Relaxed structures from a DFT study of Si substituting for Mo at the coincidence interface of tetragonal MoSi2(110) with Ru(0001)

They can include metastable forms and reference structures, such as a clean host or a free molecule. Learned potentials proposed many of the starting structures, and made any amorphous part.

A periodic cell (Mo42Ru76Si84), relaxed in r2SCAN with the first 40 atoms held:
202
Lattice="11.2827 3.9183 0 2.2264 11.755 0 -0.1415 0.4858 22.0889" pbc="T T T"
Ru 4.517 6.763 18.339
Ru 7.718 11.385 18.328
Ru 2.118 11.882 18.348
Ru 8.414 4.146 18.404
Ru 5.794 4.339 18.433
Ru 3.049 4.601 18.406
Ru 10.044 6.391 18.44
Ru 10.327 11.201 18.42
Ru 9.198 13.716 18.431
Ru 4.152 2.087 18.53
Ru 1.459 2.294 18.458
Ru 1.868 7.049 18.457
Ru 11.603 8.72 18.48
Ru 8.821 8.961 18.473
Ru 7.291 6.722 18.571
Ru 6.128 9.218 18.63
Ru 3.401 9.275 18.559
Ru 4.854 11.588 18.589
Ru 11.992 13.379 18.613
Si 0.218 2.161 20.59
Si 4.746 4.825 20.564
Si 9.343 4.796 20.554
Si 2.537 6.048 20.6
Si 4.74 10 20.601
Si 9.266 10.03 20.606
Si 9.257 12.56 20.561
Mo 2.497 3.477 20.746
Mo 4.809 7.426 20.72
Si 2.464 8.647 20.668
Si 7.117 8.63 20.689
Mo 2.495 11.251 20.725
Mo 6.958 11.342 20.727
Mo 11.532 11.267 20.733
Si 4.717 12.712 20.682
Si 4.84 2.19 20.785
Mo 7.038 3.479 20.784
Si 7.064 5.976 20.786
Mo 9.29 7.379 20.767
Si 11.446 14.008 20.783
Si 11.501 8.676 20.881
Si 3.797 6.258 0.838
Si 6.02 10.168 0.842
Si 3.752 11.459 0.849
Si 8.262 11.469 0.842
Si 1.525 2.328 0.873
Si 6.067 2.341 0.9
Si 3.782 3.633 0.862
Si 8.308 3.63 0.869
Mo 1.536 4.945 0.885
Mo 6.036 4.947 0.891
Mo 10.566 4.933 0.893
Si 8.311 6.247 0.885
Si 1.508 7.544 0.864
Si 10.523 7.538 0.919
Si 6.035 7.555 0.865
Mo 3.777 8.851 0.87
Mo 8.279 8.872 0.875
Si 10.547 10.168 0.86
Mo 6.006 12.782 0.878
Mo 10.534 12.758 0.882
Si 12.81 14.081 0.876
Si 0.392 1.662 3.135
Mo 2.658 2.98 3.144
Mo 7.178 2.978 3.145
Si 4.922 4.292 3.143
Si 9.446 4.291 3.137
Si 2.645 5.587 3.143
Si 7.154 5.584 3.134
Mo 4.906 6.897 3.14
Mo 9.421 6.9 3.149
Si 2.66 8.209 3.123
Si 7.171 8.215 3.127
Si 11.696 8.212 3.143
Si 4.887 9.502 3.124
Si 9.404 9.507 3.13
Mo 2.639 10.812 3.142
Mo 7.151 10.819 3.138
Mo 11.671 10.814 3.14
Si 4.899 12.128 3.139
Si 9.416 12.126 3.13
Si 7.129 13.423 3.138
Si 11.652 13.417 3.124
Si 1.542 2.332 5.413
Si 6.059 2.337 5.408
Si 3.77 3.626 5.415
Si 8.296 3.628 5.401
Mo 1.523 4.938 5.4
Mo 6.042 4.938 5.4
Mo 10.561 4.933 5.403
Si 3.786 6.247 5.393
Si 8.309 6.247 5.404
Si 1.508 7.54 5.394
Si 6.016 7.54 5.394
Si 10.542 7.539 5.411
Mo 3.77 8.856 5.398
Mo 8.29 8.857 5.391
Si 6.035 10.172 5.395
Si 10.558 10.166 5.401
Si 3.754 11.462 5.407
Si 8.262 11.461 5.39
Mo 6.018 12.774 5.403
Mo 10.535 12.775 5.394
Si 12.811 14.088 5.391
Si 7.19 8.214 7.615
Si 9.409 12.125 7.627
Si 11.654 13.417 7.612
Si 0.408 1.669 7.695
Mo 2.655 2.981 7.668
Mo 7.181 2.986 7.666
Si 4.925 4.288 7.675
Si 9.45 4.285 7.69
Si 2.633 5.576 7.697
Si 7.165 5.584 7.674
Mo 4.893 6.894 7.651
Mo 9.435 6.883 7.661
Si 2.644 8.201 7.675
Si 11.679 8.202 7.674
Si 4.899 9.505 7.666
Si 9.413 9.508 7.661
Mo 2.636 10.798 7.678
Mo 7.156 10.829 7.655
Mo 11.67 10.813 7.655
Si 4.901 12.133 7.691
Si 7.138 13.435 7.674
Si 6.074 7.554 9.748
Ru 10.548 12.771 9.716
Mo 8.283 8.863 9.841
Mo 1.482 4.896 9.902
Mo 10.606 4.898 9.893
Mo 6.041 4.971 9.885
Si 10.456 7.62 9.928
Mo 3.782 8.841 9.878
Si 10.509 10.343 9.898
Mo 6.024 12.827 9.894
Si 8.414 13.957 9.892
Si 12.684 14.03 9.878
Si 1.549 2.32 10.024
Si 3.824 3.674 9.963
Si 8.31 3.733 10.036
Si 8.301 6.23 10.029
Si 3.767 6.268 10.024
Si 1.577 7.471 10.036
Si 6.038 10.129 10.046
Si 3.793 11.369 9.954
Si 8.156 11.398 9.982
Ru 5.551 2.877 12.005
Ru 11.425 7.011 11.989
Ru 10.275 9.482 12.04
Ru 3.623 12.494 12.049
Ru 2.873 3.034 12.063
Ru 2.121 10.242 12.095
Ru 11.774 11.913 12.115
Ru 10.605 14.287 12.109
Ru 7.219 5.046 12.214
Ru 4.411 5.292 12.169
Ru 8.727 7.295 12.16
Ru 5.941 7.533 12.15
Ru 3.235 7.72 12.227
Ru 7.524 9.855 12.171
Ru 4.819 10.036 12.174
Mo 9.14 12.11 12.208
Ru 9.843 4.871 12.296
Ru 1.756 5.564 12.285
Ru 6.361 12.215 12.282
Ru 4.2 2.104 14.248
Ru 7.295 6.668 14.249
Ru 11.574 8.694 14.237
Ru 10.393 11.128 14.206
Ru 2.179 11.799 14.247
Ru 11.952 13.458 14.228
Ru 9.152 13.703 14.223
Ru 1.483 2.317 14.255
Ru 8.455 4.138 14.33
Ru 5.775 4.362 14.278
Ru 3.002 4.556 14.266
Ru 10.049 6.477 14.261
Ru 4.566 6.848 14.253
Ru 1.814 7.093 14.335
Ru 8.834 8.913 14.267
Ru 6.092 9.124 14.253
Ru 3.374 9.335 14.278
Ru 7.655 11.379 14.319
Ru 4.894 11.598 14.281
Ru 2.897 2.994 16.347
Ru 9.896 4.872 16.289
Ru 4.452 5.237 16.279
Ru 11.781 11.884 16.343
Ru 9.105 12.099 16.271
Ru 5.602 2.78 16.369
Ru 7.171 5.123 16.387
Ru 1.709 5.484 16.379
Ru 11.467 7.127 16.375
Ru 8.723 7.34 16.352
Ru 5.986 7.551 16.387
Ru 3.269 7.772 16.355
Ru 10.257 9.583 16.376
Ru 7.51 9.776 16.362
Ru 4.79 10.011 16.372
Ru 2.064 10.222 16.377
Ru 6.316 12.284 16.38
Ru 3.601 12.482 16.351
Ru 10.649 14.297 16.37

A slab (Mo41Ru76Si85), relaxed in r2SCAN with the first 40 atoms held:
202
Lattice="11.2827 3.9183 0 2.2264 11.755 0 0 0 32.8" pbc="T T F"
Ru 11.174 4.045 12.641
Ru 4.517 6.763 12.632
Ru 7.718 11.385 12.621
Ru 8.414 4.146 12.697
Ru 5.794 4.339 12.726
Ru 3.049 4.601 12.699
Ru 10.044 6.391 12.733
Ru 10.327 11.201 12.713
Ru 9.198 13.716 12.724
Ru 4.152 2.087 12.823
Ru 1.459 2.294 12.751
Ru 1.868 7.049 12.75
Ru 11.603 8.72 12.773
Ru 8.821 8.961 12.766
Ru 7.291 6.722 12.864
Ru 6.128 9.218 12.923
Ru 3.401 9.275 12.852
Ru 4.854 11.588 12.882
Ru 11.992 13.379 12.906
Si 9.343 4.796 14.847
Si 4.746 4.825 14.857
Si 2.537 6.048 14.893
Si 11.501 6.079 14.883
Si 4.74 10 14.894
Si 9.266 10.03 14.899
Si 9.257 12.56 14.854
Si 2.491 0.957 14.975
Mo 2.497 3.477 15.039
Mo 4.809 7.426 15.013
Si 2.464 8.647 14.961
Si 7.117 8.63 14.982
Mo 2.495 11.251 15.018
Mo 6.958 11.342 15.02
Mo 11.532 11.267 15.026
Si 4.84 2.19 15.078
Mo 7.038 3.479 15.077
Si 7.064 5.976 15.079
Mo 9.29 7.379 15.06
Si 11.446 14.008 15.076
Si 11.501 8.676 15.174
Ru 1.372 0.729 6.511
Ru 5.634 2.796 6.507
Ru 2.914 2.999 6.505
Ru 9.909 4.867 6.519
Ru 7.189 5.071 6.51
Ru 4.446 5.258 6.515
Ru 1.715 5.476 6.505
Ru 11.454 7.127 6.506
Ru 8.716 7.33 6.509
Ru 5.991 7.541 6.511
Ru 3.256 7.749 6.511
Ru 10.263 9.6 6.507
Ru 7.521 9.809 6.51
Ru 4.792 10.016 6.5
Ru 2.057 10.22 6.51
Ru 11.8 11.877 6.505
Ru 9.079 12.08 6.518
Ru 6.332 12.277 6.51
Ru 10.61 14.334 6.508
Ru 4.211 2.1 8.541
Ru 1.479 2.312 8.541
Ru 11.229 3.955 8.535
Ru 8.477 4.163 8.547
Ru 5.77 4.367 8.541
Ru 3.005 4.572 8.527
Ru 10.029 6.458 8.531
Ru 7.293 6.657 8.547
Ru 4.568 6.859 8.534
Ru 1.827 7.06 8.541
Ru 11.568 8.707 8.527
Ru 8.835 8.914 8.54
Ru 6.091 9.121 8.54
Ru 3.37 9.335 8.532
Ru 10.39 11.171 8.528
Ru 7.628 11.384 8.539
Ru 4.909 11.585 8.538
Ru 11.925 13.449 8.547
Ru 9.183 13.671 8.54
Ru 1.382 0.716 10.647
Ru 2.902 2.999 10.631
Ru 9.895 4.87 10.58
Ru 4.449 5.242 10.569
Ru 8.72 7.34 10.645
Ru 3.259 7.77 10.64
Ru 7.504 9.788 10.649
Ru 11.8 11.869 10.638
Ru 9.089 12.091 10.574
Ru 5.611 2.781 10.663
Ru 7.18 5.116 10.667
Ru 1.713 5.49 10.664
Ru 11.46 7.13 10.671
Ru 5.987 7.552 10.669
Ru 10.257 9.593 10.675
Ru 4.789 10.014 10.657
Ru 2.063 10.216 10.676
Ru 6.318 12.281 10.67
Ru 10.644 14.311 10.664
Si 3.642 4.119 17.241
Si 8.167 4.115 17.248
Si 3.658 6.746 17.215
Si 5.896 8.041 17.244
Si 5.88 10.655 17.225
Si 10.405 10.655 17.241
Si 3.61 11.944 17.229
Si 8.12 11.956 17.225
Si 12.649 11.95 17.244
Mo 3.638 1.513 17.262
Si 1.383 2.814 17.25
Si 5.928 2.826 17.281
Mo 1.394 5.431 17.267
Mo 5.894 5.433 17.276
Mo 10.424 5.418 17.279
Si 8.168 6.733 17.264
Si 10.378 8.023 17.296
Mo 3.636 9.338 17.257
Mo 8.138 9.359 17.261
Mo 10.393 13.244 17.268
Si 12.668 14.566 17.257
Si 4.763 2.154 19.518
Mo 2.516 3.469 19.527
Mo 7.037 3.463 19.533
Si 4.784 4.779 19.522
Si 9.301 4.775 19.517
Si 2.508 6.076 19.51
Si 7.014 6.071 19.517
Si 11.533 6.066 19.511
Mo 4.767 7.386 19.525
Mo 9.278 7.385 19.531
Si 2.517 8.697 19.504
Si 7.028 8.703 19.512
Si 11.553 8.699 19.506
Si 4.748 9.99 19.506
Si 9.259 9.996 19.518
Mo 2.497 11.299 19.527
Mo 7.009 11.307 19.527
Mo 11.531 11.298 19.528
Si 4.758 12.613 19.517
Si 9.276 12.611 19.519
Si 11.51 13.902 19.51
Mo 3.645 1.516 21.793
Si 1.398 2.813 21.776
Si 5.918 2.817 21.786
Si 3.639 4.111 21.78
Si 8.155 4.115 21.79
Mo 1.383 5.425 21.781
Mo 5.896 5.428 21.789
Mo 10.416 5.429 21.785
Si 3.662 6.746 21.757
Si 8.157 6.735 21.796
Si 5.888 8.033 21.789
Si 10.386 8.025 21.759
Mo 3.631 9.339 21.784
Mo 8.151 9.339 21.787
Si 5.892 10.653 21.784
Si 10.407 10.657 21.778
Si 3.614 11.949 21.78
Si 8.126 11.949 21.783
Si 12.649 11.955 21.774
Mo 10.4 13.251 21.792
Si 12.659 14.572 21.777
Si 2.528 6.088 23.943
Si 11.52 8.68 23.944
Mo 7.033 3.482 24.026
Mo 4.751 7.373 24.049
Mo 9.296 7.395 24.05
Mo 2.495 11.302 24.017
Mo 7.014 11.285 24.024
Si 4.768 2.14 24.061
Mo 2.504 3.488 24.071
Si 4.791 4.771 24.07
Si 9.31 4.788 24.074
Si 7.01 6.069 24.084
Si 11.539 6.06 24.061
Si 2.508 8.709 24.059
Si 7.036 8.699 24.082
Si 4.737 9.979 24.071
Si 9.255 9.997 24.068
Mo 11.543 11.28 24.07
Si 4.771 12.599 24.058
Si 9.278 12.627 24.06
Si 11.502 13.923 24.058
Si 1.381 5.428 26.039
Mo 3.669 1.455 26.194
Mo 5.864 5.407 26.227
Mo 10.463 5.451 26.216
Mo 3.585 9.317 26.214
Mo 8.182 9.361 26.226
Mo 10.378 13.312 26.194
Si 1.487 2.626 26.336
Si 5.953 2.813 26.326
Si 3.741 3.939 26.339
Si 8.137 4.141 26.323
Si 3.726 6.778 26.348
Si 10.32 7.99 26.349
Si 5.909 10.626 26.321
Si 10.306 10.828 26.339
Si 3.613 11.88 26.322
Si 8.094 11.954 26.325
Si 12.56 12.143 26.336
Si 12.66 14.643 26.323
Si 8.171 6.734 26.358
Si 5.876 8.034 26.357

A slab (Mo41Ru76Si85), relaxed in r2SCAN with the first 40 atoms held:
202
Lattice="11.2827 3.9183 0 2.2264 11.755 0 0 0 32.8" pbc="T T F"
Ru 11.174 4.045 12.641
Ru 4.517 6.763 12.632
Ru 7.718 11.385 12.621
Ru 8.414 4.146 12.697
Ru 5.794 4.339 12.726
Ru 3.049 4.601 12.699
Ru 10.044 6.391 12.733
Ru 10.327 11.201 12.713
Ru 9.198 13.716 12.724
Ru 4.152 2.087 12.823
Ru 1.459 2.294 12.751
Ru 1.868 7.049 12.75
Ru 11.603 8.72 12.773
Ru 8.821 8.961 12.766
Ru 7.291 6.722 12.864
Ru 6.128 9.218 12.923
Ru 3.401 9.275 12.852
Ru 4.854 11.588 12.882
Ru 11.992 13.379 12.906
Si 9.343 4.796 14.847
Si 4.746 4.825 14.857
Si 2.537 6.048 14.893
Si 11.501 6.079 14.883
Si 4.74 10 14.894
Si 9.266 10.03 14.899
Si 9.257 12.56 14.854
Si 2.491 0.957 14.975
Mo 2.497 3.477 15.039
Mo 4.809 7.426 15.013
Si 2.464 8.647 14.961
Si 7.117 8.63 14.982
Mo 2.495 11.251 15.018
Mo 6.958 11.342 15.02
Mo 11.532 11.267 15.026
Si 4.84 2.19 15.078
Mo 7.038 3.479 15.077
Si 7.064 5.976 15.079
Mo 9.29 7.379 15.06
Si 11.446 14.008 15.076
Si 11.501 8.676 15.174
Si 1.597 3.908 4.747
Ru 2.952 2.974 6.449
Ru 1.718 5.529 6.448
Ru 1.366 0.705 6.507
Ru 5.636 2.804 6.512
Ru 9.915 4.865 6.522
Ru 7.183 5.07 6.511
Ru 4.474 5.269 6.509
Ru 11.416 7.098 6.45
Ru 8.715 7.336 6.514
Ru 5.983 7.537 6.509
Ru 3.259 7.747 6.518
Ru 10.241 9.618 6.502
Ru 7.529 9.807 6.508
Ru 4.794 10.023 6.497
Ru 2.059 10.226 6.511
Ru 11.795 11.873 6.508
Ru 9.082 12.074 6.519
Ru 6.325 12.274 6.516
Ru 10.611 14.335 6.504
Ru 1.481 2.308 8.539
Ru 11.229 3.954 8.535
Ru 8.477 4.157 8.546
Ru 5.772 4.368 8.539
Ru 3.009 4.575 8.523
Ru 7.29 6.661 8.546
Ru 4.57 6.86 8.534
Ru 11.568 8.706 8.524
Ru 8.833 8.915 8.539
Ru 6.092 9.122 8.539
Ru 3.376 9.337 8.531
Ru 10.391 11.173 8.527
Ru 7.627 11.38 8.539
Ru 4.909 11.583 8.537
Ru 11.921 13.453 8.545
Ru 9.19 13.673 8.538
Ru 4.222 2.093 8.564
Ru 10.02 6.457 8.553
Ru 1.826 7.073 8.564
Ru 1.382 0.718 10.647
Ru 2.901 3.002 10.621
Ru 9.896 4.868 10.582
Ru 4.447 5.24 10.571
Ru 8.72 7.342 10.649
Ru 3.26 7.769 10.642
Ru 7.506 9.788 10.649
Ru 11.797 11.871 10.64
Ru 9.09 12.091 10.574
Ru 5.614 2.783 10.665
Ru 7.178 5.116 10.667
Ru 1.714 5.488 10.652
Ru 11.463 7.129 10.661
Ru 5.986 7.552 10.668
Ru 10.26 9.592 10.677
Ru 4.789 10.015 10.658
Ru 2.064 10.218 10.676
Ru 6.315 12.279 10.672
Ru 10.643 14.311 10.666
Si 3.642 4.119 17.243
Si 8.168 4.116 17.248
Si 3.656 6.744 17.219
Si 5.895 8.04 17.248
Si 5.881 10.653 17.225
Si 10.405 10.654 17.244
Si 3.611 11.944 17.229
Si 12.65 11.949 17.246
Si 8.121 11.956 17.225
Mo 3.639 1.512 17.257
Si 1.383 2.815 17.253
Si 5.927 2.826 17.28
Mo 1.396 5.431 17.265
Mo 5.895 5.433 17.272
Mo 10.425 5.418 17.274
Si 8.17 6.734 17.268
Si 10.382 8.025 17.3
Mo 3.637 9.337 17.252
Mo 8.139 9.357 17.257
Mo 10.393 13.244 17.262
Si 12.668 14.566 17.257
Si 4.764 2.154 19.517
Mo 2.52 3.464 19.517
Mo 7.038 3.464 19.526
Si 4.783 4.78 19.522
Si 9.303 4.776 19.514
Si 2.506 6.074 19.528
Si 7.016 6.072 19.516
Si 11.534 6.068 19.511
Mo 4.766 7.383 19.525
Mo 9.282 7.387 19.532
Si 2.519 8.693 19.504
Si 7.029 8.701 19.512
Si 11.557 8.7 19.525
Si 4.749 9.988 19.504
Si 9.262 9.993 19.518
Mo 2.498 11.298 19.522
Mo 7.011 11.305 19.519
Mo 11.53 11.302 19.518
Si 4.758 12.614 19.517
Si 9.278 12.61 19.518
Si 11.513 13.9 19.51
Mo 3.648 1.514 21.782
Si 1.393 2.824 21.774
Si 5.919 2.815 21.779
Si 3.636 4.121 21.778
Si 8.158 4.111 21.782
Mo 1.385 5.424 21.772
Mo 5.903 5.427 21.785
Mo 10.414 5.428 21.778
Si 3.644 6.732 21.8
Si 8.164 6.737 21.79
Si 5.884 8.029 21.782
Si 10.408 8.037 21.803
Mo 3.637 9.338 21.777
Mo 8.147 9.338 21.783
Si 10.415 10.646 21.776
Si 5.893 10.655 21.776
Si 8.129 11.95 21.777
Si 12.658 11.942 21.772
Si 3.615 11.951 21.775
Mo 10.401 13.252 21.781
Si 12.662 14.568 21.773
Mo 2.515 3.471 24.02
Mo 7.042 3.463 24.019
Si 11.531 6.061 24.045
Si 2.521 8.705 24.042
Si 9.249 9.991 24.049
Mo 2.497 11.301 24.013
Mo 7.009 11.301 24.017
Mo 11.537 11.295 24.018
Si 4.768 2.148 24.063
Si 4.802 4.774 24.05
Si 9.312 4.775 24.061
Si 2.474 6.053 24.105
Si 7.023 6.064 24.077
Mo 4.753 7.372 24.058
Mo 9.298 7.394 24.058
Si 7.028 8.702 24.075
Si 11.578 8.713 24.106
Si 4.739 9.99 24.058
Si 4.77 12.616 24.06
Si 9.283 12.617 24.062
Si 11.508 13.904 24.06
Mo 3.635 1.541 26.213
Si 1.4 2.78 26.244
Si 3.667 4.1 26.247
Mo 5.928 5.401 26.218
Mo 10.421 5.407 26.212
Mo 3.632 9.359 26.21
Mo 8.123 9.364 26.217
Si 10.386 10.663 26.246
Si 12.654 11.984 26.242
Mo 10.418 13.222 26.212
Si 5.948 2.825 26.305
Si 8.143 4.083 26.283
Si 3.684 6.74 26.333
Si 8.211 6.764 26.341
Si 5.841 8.002 26.34
Si 10.368 8.027 26.333
Si 5.909 10.681 26.281
Si 3.592 11.945 26.291
Si 8.104 11.939 26.303
Si 12.686 14.574 26.291
